Relaxed structures: Fm-3m NbN(100) on Aea2 Si2CN4(100)

10 cells of NbN(100) on 3 of Si2CN4(100), with [01-2] along [01-3]; the film is strained by +4.2% and +0.1% in the plane and −0.5% along its normal. The learned potential PET-MAD placed the film on the substrate, for up to three pairs of terminations. DFT then relaxed up to 6 Å on each side of the interface, with the rest of the substrate held and the rest of the film rigid, and the same atoms of each slab alone.

The strained slab of Fm-3m NbN(100) alone (60 N and 60 Nb atoms), relaxed in r2SCAN+rVV10:
120
Lattice="7.2527 6.9684 0 -7.2527 6.9684 0 0 0 25.6" pbc="T T F"
N 1.065 2.712 7.195
N -3.27 4.11 7.203
N 4.052 4.116 7.203
N -0.296 5.509 7.193
N -4.643 6.905 7.199
N 2.522 6.895 7.194
N -1.825 8.289 7.205
N 5.5 8.293 7.197
N 1.165 9.693 7.189
N -0.382 12.466 7.203
Nb 0.472 0.589 7.464
Nb -1.137 3.439 7.463
Nb 1.912 4.776 7.463
Nb -2.419 6.173 7.465
Nb 4.649 6.233 7.464
Nb 0.32 7.63 7.462
Nb -4.057 9.027 7.463
Nb 3.368 8.96 7.464
Nb -0.964 10.343 7.464
Nb 1.758 11.814 7.463
N 0.21 0.621 9.504
Nb 1.213 2.612 9.467
N -0.893 3.434 9.506
Nb -3.138 4.005 9.47
Nb 3.907 4.23 9.466
N 1.66 4.802 9.503
Nb -0.445 5.623 9.461
N -2.692 6.195 9.506
N 4.908 6.222 9.507
Nb 2.663 6.793 9.466
Nb -4.796 7.017 9.465
N 0.556 7.614 9.504
Nb -1.688 8.185 9.472
Nb 5.357 8.412 9.463
N -3.796 9.009 9.506
N 3.111 8.983 9.504
Nb 1.007 9.804 9.46
N -1.24 10.377 9.505
N 2.007 11.796 9.505
Nb -0.237 12.367 9.471
N -0.198 5.545 11.649
N 1.253 9.728 11.648
Nb 0.496 0.503 11.69
N 0.958 2.693 11.651
Nb -1.183 3.552 11.693
N -3.393 4.09 11.654
N 4.155 4.15 11.652
Nb 1.945 4.685 11.69
Nb -2.405 6.081 11.691
Nb 4.617 6.338 11.695
N -4.548 6.94 11.651
N 2.409 6.876 11.651
Nb 0.268 7.735 11.693
N -1.943 8.271 11.654
N 5.604 8.331 11.651
Nb 3.396 8.869 11.69
Nb -4.087 9.128 11.695
Nb -0.953 10.259 11.692
Nb 1.717 11.917 11.694
N -0.494 12.45 11.653
N 0.405 0.638 13.838
Nb 1.13 2.729 13.838
N -1.046 3.425 13.838
Nb -3.222 4.122 13.838
Nb 4.031 4.122 13.838
N 1.855 4.819 13.838
Nb -0.321 5.516 13.838
N -2.496 6.213 13.838
N 4.756 6.213 13.838
Nb -4.672 6.91 13.838
Nb 2.581 6.91 13.838
N 0.405 7.607 13.838
Nb -1.771 8.303 13.838
Nb 5.482 8.303 13.838
N -3.947 9 13.838
N 3.306 9 13.838
Nb 1.13 9.697 13.838
N -1.046 10.394 13.838
N 1.855 11.788 13.838
Nb -0.321 12.484 13.838
N 1.111 2.74 15.989
N -3.24 4.133 15.989
N 4.013 4.133 15.989
N -0.339 5.527 15.989
N -4.691 6.921 15.989
N 2.562 6.921 15.989
N -1.789 8.314 15.989
N 5.463 8.314 15.989
N 1.111 9.708 15.989
N -0.339 12.495 15.989
Nb 0.388 0.65 16.152
Nb -1.062 3.438 16.152
Nb 1.839 4.831 16.152
Nb -2.513 6.225 16.152
Nb 4.74 6.225 16.152
Nb 0.388 7.619 16.152
Nb -3.963 9.012 16.152
Nb 3.289 9.012 16.152
Nb -1.062 10.406 16.152
Nb 1.839 11.8 16.152
Nb 1.132 2.737 18.068
Nb -3.219 4.131 18.068
Nb 4.034 4.131 18.068
Nb -0.318 5.524 18.068
Nb -4.67 6.918 18.068
Nb 2.583 6.918 18.068
Nb -1.769 8.312 18.068
Nb 5.484 8.312 18.068
Nb 1.132 9.705 18.068
Nb -0.318 12.493 18.068
N 0.403 0.645 18.337
N -1.048 3.433 18.337
N 1.853 4.826 18.337
N -2.498 6.22 18.337
N 4.754 6.22 18.337
N 0.403 7.614 18.337
N -3.949 9.007 18.337
N 3.304 9.007 18.337
N -1.048 10.401 18.337
N 1.853 11.795 18.337
